Relaxed structures from a DFT study of the etch step (*O)3Si(CH3) + HF(g) + H2O(g) → (*O)3SiF + CH4(g) + H2O(g) (HF replacing CH3, with H2O as the proton's relay) on amorphous SiO2 with 4.1 Si-CH3 per nm²

They can include metastable forms and reference structures, such as a clean host or a free molecule. Learned potentials proposed many of the starting structures, and made any amorphous part.

A slab (C6H24O54Si29), relaxed in r2SCAN+rVV10 with the first 34 atoms held:
113
Lattice="12.0481 0 0 -0.1842 12.0409 0 0 0 25" pbc="T T F"
H 6.495 8.504 6
H 1.397 2.37 6.221
H 5.891 4.253 6.189
H 11.44 11.547 6.235
O 0.269 11.591 6.618
O 0.771 2.226 6.933
O 8.161 3.645 7.092
H 10.633 4.226 7.212
Si 6.606 3.958 7.436
Si 6.571 8.685 7.449
Si 0.771 0.764 7.654
O 7.192 10.182 7.744
H 2.94 4.14 7.884
Si 9.444 3.98 8.027
O 5.941 2.668 8.148
O 7.549 7.546 8.092
O 5.076 8.57 8.086
O 2.237 0.405 8.21
O 6.488 5.182 8.481
O 9.145 0.083 8.704
O 11.695 0.874 8.784
O 9.067 5.368 8.81
O 3.884 10.753 8.875
O 9.703 2.679 8.951
Si 7.654 6.183 8.968
Si 7.948 10.878 9.001
Si 3.326 0.06 9.347
Si 10.2 1.178 9.301
Si 4.285 9.267 9.312
O 8.806 9.659 9.647
O 2.968 8.441 9.835
O 6.863 11.426 10.101
O 5.329 9.28 10.562
O 2.308 11.819 10.685
Si 2.997 4.306 9.335
O 2.989 5.9 9.479
O 4.468 1.165 9.659
Si 5.356 2.518 9.666
O 4.366 3.745 9.985
O 1.779 3.631 10.172
O 7.33 6.455 10.527
Si 2.85 7.031 10.594
O 6.513 2.622 10.814
O 10.332 1.085 10.901
Si 9.224 9.485 11.204
O 1.422 6.817 11.338
O 10.703 10.047 11.439
O 11.709 3.27 11.581
O 4.147 7.029 11.582
Si 1.28 3.34 11.688
O 9.044 7.974 11.716
Si 7.104 11.454 11.711
O 9.016 3.141 11.82
Si 10.44 2.333 11.932
Si 4.982 8.398 11.916
Si 7.571 2.407 12.025
Si 7.705 7.088 11.963
Si 2.027 0.321 12.131
O 7.922 0.839 12.066
O 8.204 10.356 12.093
O 1.976 1.956 12.215
O 0.338 11.861 12.354
O 6.424 7.959 12.513
O 1.652 4.596 12.683
Si 11.459 10.613 12.748
O 5.884 11.218 12.743
Si 1.168 6.159 12.806
O 3.969 9.249 12.848
O 8.064 5.99 13.071
O 0.339 9.365 13.191
O 2.793 11.664 13.248
O 10.735 1.773 13.406
O 11.717 6.209 13.438
O 7.052 2.723 13.536
O 1.951 7.203 13.799
Si 3.383 10.307 13.932
O 10.415 11.196 13.864
H 10.397 4.318 14.171
H 8.92 3.448 14.292
Si 1.164 8.554 14.324
Si 5.997 11.186 14.404
Si 10.32 0.655 14.504
Si 8.568 5.843 14.625
H 7.111 9.07 14.701
H 8.318 10.343 14.709
O 8.76 0.97 14.85
C 9.478 4.243 14.753
O 6.211 0.668 14.927
Si 7.348 1.807 14.892
O 2.269 9.583 14.866
O 4.567 10.656 14.945
Si 11.322 6.654 14.999
O 9.729 6.959 15
C 7.317 10.085 15.043
O 0.057 8.047 15.384
H 6.299 5.428 15.459
H 6.736 7.128 15.602
C 7.109 6.109 15.724
H 0.357 0.704 15.781
H 9.739 3.964 15.771
H -0.042 4.399 15.829
C 11.346 0.824 16.018
H 7.291 10.09 16.135
C 11.956 5.413 16.221
H 11.209 1.802 16.483
C 7.121 2.745 16.456
H 6.104 3.141 16.488
H 0.916 5.716 16.511
H 7.813 3.559 16.638
H 11.082 0.059 16.751
H 7.35 5.969 16.778
H 11.348 5.4 17.129
H 7.212 2.025 17.274

A slab (C6FH27O55Si29), relaxed in r2SCAN+rVV10 with the first 34 atoms held:
118
Lattice="12.0481 0 0 -0.1842 12.0409 0 0 0 25" pbc="T T F"
H 6.495 8.504 6
H 1.397 2.37 6.221
H 5.891 4.253 6.189
H 11.44 11.547 6.235
O 0.269 11.591 6.618
O 0.771 2.226 6.933
O 8.161 3.645 7.092
H 10.633 4.226 7.212
Si 6.606 3.958 7.436
Si 6.571 8.685 7.449
Si 0.771 0.764 7.654
O 7.192 10.182 7.744
H 2.94 4.14 7.884
Si 9.444 3.98 8.027
O 5.941 2.668 8.148
O 7.549 7.546 8.092
O 5.076 8.57 8.086
O 2.237 0.405 8.21
O 6.488 5.182 8.481
O 9.145 0.083 8.704
O 11.695 0.874 8.784
O 9.067 5.368 8.81
O 3.884 10.753 8.875
O 9.703 2.679 8.951
Si 7.654 6.183 8.968
Si 7.948 10.878 9.001
Si 3.326 0.06 9.347
Si 10.2 1.178 9.301
Si 4.285 9.267 9.312
O 8.806 9.659 9.647
O 2.968 8.441 9.835
O 6.863 11.426 10.101
O 5.329 9.28 10.562
O 2.308 11.819 10.685
Si 2.998 4.303 9.334
O 2.992 5.898 9.477
O 4.47 1.164 9.659
Si 5.358 2.517 9.667
O 4.366 3.743 9.986
O 1.778 3.627 10.169
O 7.326 6.457 10.526
Si 2.855 7.029 10.59
O 6.515 2.622 10.815
O 10.334 1.086 10.901
Si 9.218 9.483 11.205
O 1.428 6.817 11.335
O 10.695 10.049 11.444
O 11.712 3.267 11.588
O 4.151 7.028 11.579
Si 1.283 3.336 11.686
O 9.038 7.972 11.719
Si 7.102 11.457 11.71
O 9.019 3.14 11.825
Si 10.44 2.33 11.937
Si 4.981 8.398 11.916
Si 7.572 2.408 12.029
Si 7.699 7.084 11.965
Si 2.026 0.319 12.131
O 7.923 0.839 12.065
O 8.198 10.354 12.095
O 1.978 1.953 12.213
O 0.336 11.86 12.354
O 6.423 7.965 12.515
O 1.665 4.592 12.677
Si 11.455 10.615 12.75
O 5.878 11.222 12.74
Si 1.178 6.151 12.798
O 3.964 9.247 12.846
O 8.045 5.981 13.07
O 0.335 9.363 13.187
O 2.79 11.66 13.248
O 10.735 1.766 13.41
O 11.725 6.202 13.419
O 7.052 2.723 13.539
O 1.95 7.197 13.8
Si 3.381 10.305 13.931
O 10.42 11.19 13.88
H 10.386 4.315 14.186
H 8.897 3.469 14.317
Si 1.167 8.549 14.311
Si 5.986 11.198 14.4
Si 10.32 0.658 14.518
Si 8.559 5.861 14.626
H 7.126 9.086 14.702
H 8.302 10.4 14.678
O 8.753 0.966 14.846
C 9.466 4.261 14.77
O 6.205 0.674 14.926
Si 7.346 1.812 14.9
O 9.733 6.99 14.929
O 2.264 9.58 14.864
O 4.565 10.653 14.943
Si 11.315 6.631 14.976
C 7.319 10.105 15.037
O 0.046 8.047 15.37
H 6.333 5.431 15.559
H 6.71 7.148 15.577
C 7.128 6.153 15.749
H 0.346 0.709 15.814
H 9.721 3.994 15.793
H -0.067 4.392 15.852
C 11.331 0.822 16.039
H 7.289 10.132 16.13
C 11.943 5.416 16.216
H 9.379 9.321 16.183
H 10.858 9.088 16.432
H 11.185 1.796 16.511
C 7.117 2.746 16.465
H 6.097 3.134 16.496
H 0.909 5.718 16.49
H 7.8 3.565 16.656
H 11.058 0.049 16.761
H 7.429 6.095 16.796
O 10.031 9.304 16.894
H 11.334 5.454 17.121
H 7.21 2.025 17.281
H 9.725 7.927 17.637
F 9.585 7.048 18.002

A slab (C6FH27O55Si29), relaxed in r2SCAN+rVV10 with the first 34 atoms held:
118
Lattice="12.0481 0 0 -0.1842 12.0409 0 0 0 25" pbc="T T F"
H 6.495 8.504 6
H 1.397 2.37 6.221
H 5.891 4.253 6.189
H 11.44 11.547 6.235
O 0.269 11.591 6.618
O 0.771 2.226 6.933
O 8.161 3.645 7.092
H 10.633 4.226 7.212
Si 6.606 3.958 7.436
Si 6.571 8.685 7.449
Si 0.771 0.764 7.654
O 7.192 10.182 7.744
H 2.94 4.14 7.884
Si 9.444 3.98 8.027
O 5.941 2.668 8.148
O 7.549 7.546 8.092
O 5.076 8.57 8.086
O 2.237 0.405 8.21
O 6.488 5.182 8.481
O 9.145 0.083 8.704
O 11.695 0.874 8.784
O 9.067 5.368 8.81
O 3.884 10.753 8.875
O 9.703 2.679 8.951
Si 7.654 6.183 8.968
Si 7.948 10.878 9.001
Si 3.326 0.06 9.347
Si 10.2 1.178 9.301
Si 4.285 9.267 9.312
O 8.806 9.659 9.647
O 2.968 8.441 9.835
O 6.863 11.426 10.101
O 5.329 9.28 10.562
O 2.308 11.819 10.685
Si 2.998 4.303 9.335
O 2.993 5.898 9.476
O 4.469 1.164 9.659
Si 5.358 2.517 9.667
O 4.367 3.743 9.986
O 1.779 3.627 10.168
O 7.326 6.457 10.526
Si 2.855 7.029 10.59
O 6.515 2.621 10.815
O 10.334 1.086 10.901
Si 9.217 9.482 11.206
O 1.428 6.817 11.335
O 10.694 10.049 11.445
O 11.712 3.268 11.587
O 4.15 7.028 11.58
Si 1.283 3.336 11.686
O 9.038 7.971 11.719
Si 7.102 11.457 11.711
O 9.019 3.14 11.825
Si 10.441 2.331 11.937
Si 4.981 8.398 11.916
Si 7.572 2.407 12.029
Si 7.699 7.083 11.965
Si 2.025 0.319 12.131
O 7.925 0.838 12.065
O 8.196 10.352 12.096
O 1.978 1.953 12.214
O 0.335 11.86 12.353
O 6.423 7.964 12.514
O 1.666 4.592 12.677
Si 11.455 10.615 12.75
O 5.878 11.224 12.74
Si 1.177 6.151 12.798
O 3.965 9.247 12.847
O 8.044 5.982 13.071
O 0.336 9.364 13.187
O 2.789 11.661 13.248
O 10.736 1.767 13.409
O 11.725 6.202 13.419
O 7.051 2.72 13.538
O 1.95 7.197 13.8
Si 3.381 10.305 13.931
O 10.42 11.19 13.88
H 10.385 4.315 14.187
H 8.894 3.472 14.313
Si 1.168 8.549 14.311
Si 5.986 11.197 14.4
Si 10.321 0.658 14.518
Si 8.559 5.862 14.628
H 7.128 9.083 14.685
H 8.302 10.398 14.682
O 8.755 0.966 14.846
C 9.465 4.261 14.77
O 6.208 0.672 14.931
Si 7.348 1.812 14.901
O 9.733 6.991 14.928
O 2.265 9.579 14.863
O 4.565 10.654 14.944
Si 11.315 6.631 14.976
C 7.317 10.099 15.034
O 0.046 8.047 15.37
H 6.329 5.44 15.555
H 6.72 7.155 15.59
H 0.35 0.715 15.807
H 9.718 3.991 15.793
C 7.129 6.155 15.752
H 11.979 4.391 15.85
C 11.336 0.824 16.037
H 7.281 10.111 16.127
C 11.943 5.416 16.215
H 9.375 9.354 16.191
H 10.856 9.096 16.415
H 11.188 1.797 16.51
C 7.118 2.748 16.464
H 6.093 3.123 16.501
H 0.909 5.716 16.488
H 7.792 3.576 16.649
H 11.069 0.05 16.759
H 7.43 6.084 16.798
O 10.039 9.32 16.891
H 11.335 5.454 17.121
H 7.225 2.03 17.281
H 9.733 7.94 17.631
F 9.598 7.061 17.995

A slab (C6FH27O55Si29), relaxed in r2SCAN+rVV10 with the first 34 atoms held:
118
Lattice="12.0481 0 0 -0.1842 12.0409 0 0 0 25" pbc="T T F"
H 6.495 8.504 6
H 1.397 2.37 6.221
H 5.891 4.253 6.189
H 11.44 11.547 6.235
O 0.269 11.591 6.618
O 0.771 2.226 6.933
O 8.161 3.645 7.092
H 10.633 4.226 7.212
Si 6.606 3.958 7.436
Si 6.571 8.685 7.449
Si 0.771 0.764 7.654
O 7.192 10.182 7.744
H 2.94 4.14 7.884
Si 9.444 3.98 8.027
O 5.941 2.668 8.148
O 7.549 7.546 8.092
O 5.076 8.57 8.086
O 2.237 0.405 8.21
O 6.488 5.182 8.481
O 9.145 0.083 8.704
O 11.695 0.874 8.784
O 9.067 5.368 8.81
O 3.884 10.753 8.875
O 9.703 2.679 8.951
Si 7.654 6.183 8.968
Si 7.948 10.878 9.001
Si 3.326 0.06 9.347
Si 10.2 1.178 9.301
Si 4.285 9.267 9.312
O 8.806 9.659 9.647
O 2.968 8.441 9.835
O 6.863 11.426 10.101
O 5.329 9.28 10.562
O 2.308 11.819 10.685
Si 2.998 4.303 9.334
O 2.994 5.898 9.475
O 4.469 1.164 9.659
Si 5.358 2.517 9.667
O 4.366 3.742 9.986
O 1.778 3.63 10.17
O 7.329 6.456 10.527
Si 2.857 7.029 10.589
O 6.514 2.623 10.814
O 10.332 1.086 10.902
Si 9.22 9.483 11.204
O 1.428 6.818 11.332
O 10.698 10.051 11.436
O 11.71 3.266 11.587
O 4.151 7.027 11.579
Si 1.281 3.336 11.686
O 9.042 7.973 11.717
Si 7.102 11.453 11.712
O 9.016 3.139 11.827
Si 10.438 2.331 11.937
Si 4.983 8.398 11.916
Si 7.569 2.406 12.03
Si 7.703 7.085 11.965
Si 2.027 0.32 12.13
O 7.919 0.838 12.066
O 8.203 10.356 12.094
O 1.98 1.954 12.214
O 0.336 11.865 12.35
O 6.424 7.962 12.513
O 1.658 4.593 12.678
Si 11.455 10.619 12.741
O 5.882 11.212 12.745
Si 1.171 6.152 12.792
O 3.961 9.243 12.845
O 8.055 5.986 13.072
O 0.34 9.369 13.178
O 2.788 11.659 13.25
O 10.734 1.768 13.411
O 11.713 6.21 13.403
O 7.046 2.721 13.538
O 1.939 7.195 13.801
Si 3.383 10.304 13.931
O 10.421 11.192 13.871
H 10.378 4.314 14.19
H 8.895 3.461 14.332
Si 1.163 8.554 14.304
Si 5.997 11.181 14.408
Si 10.31 0.653 14.509
Si 8.553 5.86 14.634
H 7.121 9.07 14.698
H 8.319 10.351 14.719
O 8.749 0.969 14.844
C 9.461 4.259 14.778
O 6.202 0.664 14.926
Si 7.337 1.807 14.897
O 2.261 9.578 14.864
O 4.566 10.647 14.945
Si 11.312 6.629 14.962
O 9.732 6.979 14.955
C 7.319 10.084 15.047
O 0.033 8.053 15.36
H 6.309 5.429 15.512
H 6.701 7.144 15.573
C 7.104 6.142 15.735
H 0.332 0.678 15.824
H 9.722 4 15.802
H -0.041 4.392 15.816
C 11.317 0.815 16.037
H 7.293 10.081 16.139
C -0.08 5.413 16.189
H 11.184 1.794 16.5
C 7.107 2.743 16.461
H 6.087 3.133 16.489
H 0.936 5.717 16.452
H 10.862 8.959 16.512
H 7.791 3.562 16.651
H 11.017 0.054 16.761
H 7.382 6.061 16.786
H 11.368 5.435 17.101
H 7.197 2.022 17.278
O 10.288 9.146 17.275
H 9.715 7.719 17.724
F 9.468 6.84 18.019
H 10.887 9.448 17.964

A slab (C6FH27O55Si29), relaxed in r2SCAN+rVV10 with the first 34 atoms held:
118
Lattice="12.0481 0 0 -0.1842 12.0409 0 0 0 25" pbc="T T F"
H 6.495 8.504 6
H 1.397 2.37 6.221
H 5.891 4.253 6.189
H 11.44 11.547 6.235
O 0.269 11.591 6.618
O 0.771 2.226 6.933
O 8.161 3.645 7.092
H 10.633 4.226 7.212
Si 6.606 3.958 7.436
Si 6.571 8.685 7.449
Si 0.771 0.764 7.654
O 7.192 10.182 7.744
H 2.94 4.14 7.884
Si 9.444 3.98 8.027
O 5.941 2.668 8.148
O 7.549 7.546 8.092
O 5.076 8.57 8.086
O 2.237 0.405 8.21
O 6.488 5.182 8.481
O 9.145 0.083 8.704
O 11.695 0.874 8.784
O 9.067 5.368 8.81
O 3.884 10.753 8.875
O 9.703 2.679 8.951
Si 7.654 6.183 8.968
Si 7.948 10.878 9.001
Si 3.326 0.06 9.347
Si 10.2 1.178 9.301
Si 4.285 9.267 9.312
O 8.806 9.659 9.647
O 2.968 8.441 9.835
O 6.863 11.426 10.101
O 5.329 9.28 10.562
O 2.308 11.819 10.685
Si 2.998 4.303 9.334
O 2.993 5.898 9.475
O 4.469 1.164 9.659
Si 5.358 2.517 9.667
O 4.366 3.743 9.986
O 1.778 3.629 10.169
O 7.33 6.455 10.527
Si 2.857 7.029 10.589
O 6.515 2.622 10.814
O 10.333 1.086 10.902
Si 9.22 9.483 11.204
O 1.428 6.818 11.332
O 10.698 10.051 11.436
O 11.71 3.266 11.587
O 4.152 7.026 11.579
Si 1.281 3.335 11.686
O 9.043 7.972 11.716
Si 7.101 11.453 11.712
O 9.016 3.139 11.828
Si 10.439 2.331 11.938
Si 4.983 8.397 11.915
Si 7.569 2.405 12.03
Si 7.704 7.084 11.966
Si 2.027 0.319 12.131
O 7.92 0.837 12.066
O 8.202 10.354 12.094
O 1.979 1.954 12.214
O 0.337 11.862 12.353
O 6.425 7.962 12.512
O 1.659 4.593 12.678
Si 11.454 10.617 12.743
O 5.881 11.212 12.744
Si 1.172 6.152 12.792
O 3.962 9.243 12.845
O 8.057 5.986 13.073
O 0.335 9.365 13.181
O 2.79 11.66 13.249
O 10.735 1.769 13.412
O 11.715 6.21 13.404
O 7.044 2.72 13.538
O 1.941 7.195 13.801
Si 3.384 10.304 13.93
O 10.418 11.193 13.869
H 10.376 4.314 14.192
H 8.888 3.468 14.325
Si 1.163 8.552 14.305
Si 5.998 11.181 14.408
Si 10.31 0.653 14.509
Si 8.553 5.864 14.636
H 7.124 9.07 14.687
H 8.32 10.352 14.721
O 8.75 0.97 14.845
C 9.457 4.26 14.778
O 6.203 0.664 14.927
Si 7.336 1.807 14.897
O 2.261 9.579 14.862
O 4.566 10.646 14.945
Si 11.313 6.627 14.963
O 9.734 6.981 14.956
C 7.319 10.082 15.044
O 0.038 8.048 15.364
H 6.312 5.43 15.518
H 6.696 7.148 15.564
C 7.104 6.149 15.734
H 0.332 0.675 15.821
H 9.714 3.993 15.801
H -0.043 4.388 15.811
C 11.318 0.81 16.037
H 7.29 10.071 16.136
C -0.082 5.409 16.188
H 11.184 1.788 16.503
C 7.103 2.744 16.46
H 6.082 3.131 16.487
H 0.934 5.71 16.456
H 7.784 3.566 16.649
H 10.898 8.919 16.561
H 11.02 0.047 16.76
H 7.385 6.078 16.786
H 11.361 5.427 17.097
H 7.196 2.025 17.278
O 10.342 9.097 17.339
H 9.741 7.672 17.758
F 9.474 6.791 18.028
H 10.962 9.358 18.027

A slab (C5FH21O54Si29), relaxed in r2SCAN+rVV10 with the first 34 atoms held:
110
Lattice="12.0481 0 0 -0.1842 12.0409 0 0 0 25" pbc="T T F"
H 6.495 8.504 6
H 1.397 2.37 6.221
H 5.891 4.253 6.189
H 11.44 11.547 6.235
O 0.269 11.591 6.618
O 0.771 2.226 6.933
O 8.161 3.645 7.092
H 10.633 4.226 7.212
Si 6.606 3.958 7.436
Si 6.571 8.685 7.449
Si 0.771 0.764 7.654
O 7.192 10.182 7.744
H 2.94 4.14 7.884
Si 9.444 3.98 8.027
O 5.941 2.668 8.148
O 7.549 7.546 8.092
O 5.076 8.57 8.086
O 2.237 0.405 8.21
O 6.488 5.182 8.481
O 9.145 0.083 8.704
O 11.695 0.874 8.784
O 9.067 5.368 8.81
O 3.884 10.753 8.875
O 9.703 2.679 8.951
Si 7.654 6.183 8.968
Si 7.948 10.878 9.001
Si 3.326 0.06 9.347
Si 10.2 1.178 9.301
Si 4.285 9.267 9.312
O 8.806 9.659 9.647
O 2.968 8.441 9.835
O 6.863 11.426 10.101
O 5.329 9.28 10.562
O 2.308 11.819 10.685
Si 2.998 4.305 9.335
O 2.99 5.899 9.479
O 4.469 1.165 9.659
Si 5.358 2.518 9.668
O 4.367 3.745 9.985
O 1.78 3.631 10.173
O 7.321 6.459 10.523
Si 2.851 7.031 10.593
O 6.512 2.625 10.818
O 10.329 1.083 10.901
Si 9.22 9.482 11.205
O 1.422 6.819 11.337
O 10.702 10.036 11.447
O 11.706 3.269 11.574
O 4.145 7.03 11.583
Si 1.275 3.337 11.686
O 9.036 7.971 11.72
Si 7.103 11.457 11.712
O 9.017 3.143 11.82
Si 10.438 2.332 11.931
Si 4.98 8.4 11.917
Si 7.571 2.412 12.031
Si 7.696 7.084 11.96
Si 2.025 0.319 12.131
O 7.916 0.842 12.07
O 8.204 10.358 12.093
O 1.97 1.954 12.214
O 0.339 11.852 12.353
O 6.42 7.959 12.516
O 1.642 4.596 12.683
O 5.883 11.215 12.742
Si 1.171 6.158 12.803
O 3.966 9.249 12.849
Si 11.455 10.61 12.754
O 8.045 5.967 13.052
O 0.331 9.36 13.206
O 2.792 11.664 13.249
O 10.738 1.772 13.403
O 11.708 6.221 13.423
O 7.064 2.734 13.544
O 1.95 7.201 13.797
Si 3.387 10.311 13.934
O 10.415 11.197 13.868
H 10.425 4.331 14.206
Si 1.174 8.552 14.326
H 8.962 3.44 14.354
Si 6 11.189 14.404
Si 10.327 0.66 14.508
Si 8.546 5.837 14.607
H 7.127 9.076 14.684
H 8.322 10.359 14.73
C 9.501 4.267 14.782
O 6.216 0.672 14.92
O 8.766 0.974 14.854
Si 7.354 1.811 14.897
Si 11.258 6.727 14.924
O 9.68 7.01 14.936
O 2.273 9.582 14.87
O 4.57 10.661 14.946
C 7.319 10.087 15.044
O 0.061 8.031 15.383
H 6.302 5.388 15.483
H 6.686 7.105 15.547
C 7.093 6.105 15.709
H 0.359 0.632 15.791
H 9.771 4.042 15.812
C 11.358 0.835 16.016
F 11.66 5.611 15.972
H 7.276 10.075 16.136
H 11.29 1.846 16.422
C 7.127 2.741 16.465
H 6.117 3.154 16.494
H 7.834 3.539 16.662
H 11.043 0.132 16.789
H 7.351 6.017 16.766
H 7.199 2.011 17.276

A slab (C5FH21O54Si29), relaxed in r2SCAN+rVV10 with the first 34 atoms held:
110
Lattice="12.0481 0 0 -0.1842 12.0409 0 0 0 25" pbc="T T F"
H 6.495 8.504 6
H 1.397 2.37 6.221
H 5.891 4.253 6.189
H 11.44 11.547 6.235
O 0.269 11.591 6.618
O 0.771 2.226 6.933
O 8.161 3.645 7.092
H 10.633 4.226 7.212
Si 6.606 3.958 7.436
Si 6.571 8.685 7.449
Si 0.771 0.764 7.654
O 7.192 10.182 7.744
H 2.94 4.14 7.884
Si 9.444 3.98 8.027
O 5.941 2.668 8.148
O 7.549 7.546 8.092
O 5.076 8.57 8.086
O 2.237 0.405 8.21
O 6.488 5.182 8.481
O 9.145 0.083 8.704
O 11.695 0.874 8.784
O 9.067 5.368 8.81
O 3.884 10.753 8.875
O 9.703 2.679 8.951
Si 7.654 6.183 8.968
Si 7.948 10.878 9.001
Si 3.326 0.06 9.347
Si 10.2 1.178 9.301
Si 4.285 9.267 9.312
O 8.806 9.659 9.647
O 2.968 8.441 9.835
O 6.863 11.426 10.101
O 5.329 9.28 10.562
O 2.308 11.819 10.685
Si 2.997 4.305 9.335
O 2.989 5.899 9.48
O 4.469 1.165 9.659
Si 5.357 2.518 9.668
O 4.367 3.745 9.985
O 1.78 3.631 10.173
O 7.321 6.459 10.523
Si 2.85 7.031 10.593
O 6.512 2.625 10.818
O 10.33 1.083 10.901
Si 9.22 9.482 11.205
O 1.421 6.819 11.337
O 10.703 10.034 11.446
O 11.706 3.269 11.575
O 4.146 7.03 11.583
Si 1.275 3.337 11.687
O 9.036 7.971 11.719
Si 7.104 11.456 11.712
O 9.018 3.142 11.819
Si 10.438 2.331 11.932
Si 4.979 8.4 11.917
Si 7.572 2.411 12.03
Si 7.695 7.085 11.96
Si 2.025 0.319 12.131
O 7.917 0.842 12.069
O 8.205 10.358 12.092
O 1.97 1.954 12.214
O 0.338 11.852 12.352
O 6.42 7.961 12.516
O 1.642 4.596 12.682
O 5.884 11.214 12.743
Si 1.172 6.158 12.803
O 3.966 9.25 12.849
Si 11.456 10.609 12.753
O 8.043 5.969 13.054
O 0.333 9.36 13.205
O 2.791 11.663 13.249
O 10.736 1.77 13.403
O 11.709 6.223 13.422
O 7.064 2.734 13.543
O 1.95 7.2 13.798
Si 3.387 10.311 13.934
O 10.415 11.195 13.867
H 10.422 4.334 14.188
H 8.96 3.443 14.346
Si 1.176 8.552 14.326
Si 6 11.192 14.405
Si 10.326 0.657 14.508
Si 8.548 5.836 14.608
H 7.111 9.074 14.712
H 8.32 10.347 14.707
C 9.504 4.267 14.773
O 6.214 0.675 14.92
O 8.764 0.971 14.851
Si 7.355 1.811 14.897
Si 11.259 6.727 14.924
O 9.68 7.009 14.937
O 2.275 9.581 14.871
O 4.571 10.66 14.946
C 7.32 10.091 15.046
O 0.061 8.032 15.382
H 6.291 5.407 15.464
H 6.71 7.113 15.582
C 7.096 6.1 15.714
H 0.364 0.676 15.781
H 9.783 4.037 15.799
C 11.357 0.83 16.016
F 11.66 5.61 15.971
H 7.297 10.105 16.138
H 11.25 1.824 16.454
C 7.135 2.743 16.465
H 6.125 3.154 16.5
H 7.841 3.544 16.653
H 11.074 0.091 16.768
H 7.348 5.974 16.768
H 7.216 2.017 17.277
